Relaxed crystal structures

Cs2OsF6 (P-3m1), relaxed in r2SCAN:
{"group": "P-3m1", "cell": {"a": 6.262, "c": 4.979}, "sites": [["Cs", "2d", "1/3", "2/3", 0.2944], ["Os", "1a", 0, 0, 0], ["F", "6i", 0.1505, 0.8495, 0.7841]]}

CsAgF3 (I4/mcm), relaxed in r2SCAN:
{"group": "I4/mcm", "cell": {"a": 6.453, "c": 8.583}, "sites": [["Cs", "4a", 0, 0, 0.25], ["Ag", "4d", 0, 0.5, 0], ["F", "4b", 0, 0.5, 0.25], ["F", "8h", 0.2278, 0.7278, 0]]}

CsPdF3 (Pm-3m), relaxed in r2SCAN:
{"group": "Pm-3m", "cell": {"a": 4.369}, "sites": [["Cs", "1b", 0.5, 0.5, 0.5], ["Pd", "1a", 0, 0, 0], ["F", "3d", 0.5, 0, 0]]}

PdF2 (P42/mnm), relaxed in r2SCAN:
{"group": "P4_2/mnm", "cell": {"a": 5.018, "c": 3.347}, "sites": [["Pd", "2a", 0, 0, 0], ["F", "4f", 0.3029, 0.3029, 0]]}

CsPdF3 (Pm-3m), relaxed in HSE06:
{"group": "Pm-3m", "cell": {"a": 4.395}, "sites": [["Cs", "1b", 0.5, 0.5, 0.5], ["Pd", "1a", 0, 0, 0], ["F", "3d", 0.5, 0, 0]]}

CsMoF4 (P4/mmm), relaxed in r2SCAN:
{"group": "P4/mmm", "cell": {"a": 4.097, "c": 6.8}, "sites": [["Cs", "1d", 0.5, 0.5, 0.5], ["Mo", "1a", 0, 0, 0], ["F", "2f", 0, 0.5, 0], ["F", "2g", 0, 0, 0.2979]]}

CsPtF3 (Pm-3m), relaxed in r2SCAN:
{"group": "Pm-3m", "cell": {"a": 4.428}, "sites": [["Cs", "1b", 0.5, 0.5, 0.5], ["Pt", "1a", 0, 0, 0], ["F", "3d", 0.5, 0, 0]]}

Cs2AgF4 (Cmce), relaxed in r2SCAN:
{"group": "Cmce", "cell": {"a": 14.309, "b": 6.45, "c": 6.45}, "sites": [["Cs", "8d", 0.3572, 0, 0], ["Ag", "4a", 0, 0, 0], ["F", "8d", 0.1491, 0, 0], ["F", "8f", 0, 0.2307, 0.2307]]}

Cs2PdF4 (I4/mmm), relaxed in r2SCAN:
{"group": "I4/mmm", "cell": {"a": 4.384, "c": 14.659}, "sites": [["Cs", "4e", 0, 0, 0.3539], ["Pd", "2a", 0, 0, 0], ["F", "4c", 0, 0.5, 0], ["F", "4e", 0, 0, 0.1472]]}

CsPdF3 (P63/mmc), relaxed in r2SCAN:
{"group": "P6_3/mmc", "cell": {"a": 6.261, "c": 5.732}, "sites": [["Cs", "2d", "1/3", "2/3", 0.75], ["Pd", "2a", 0, 0, 0], ["F", "6h", 0.1523, 0.3046, 0.25]]}
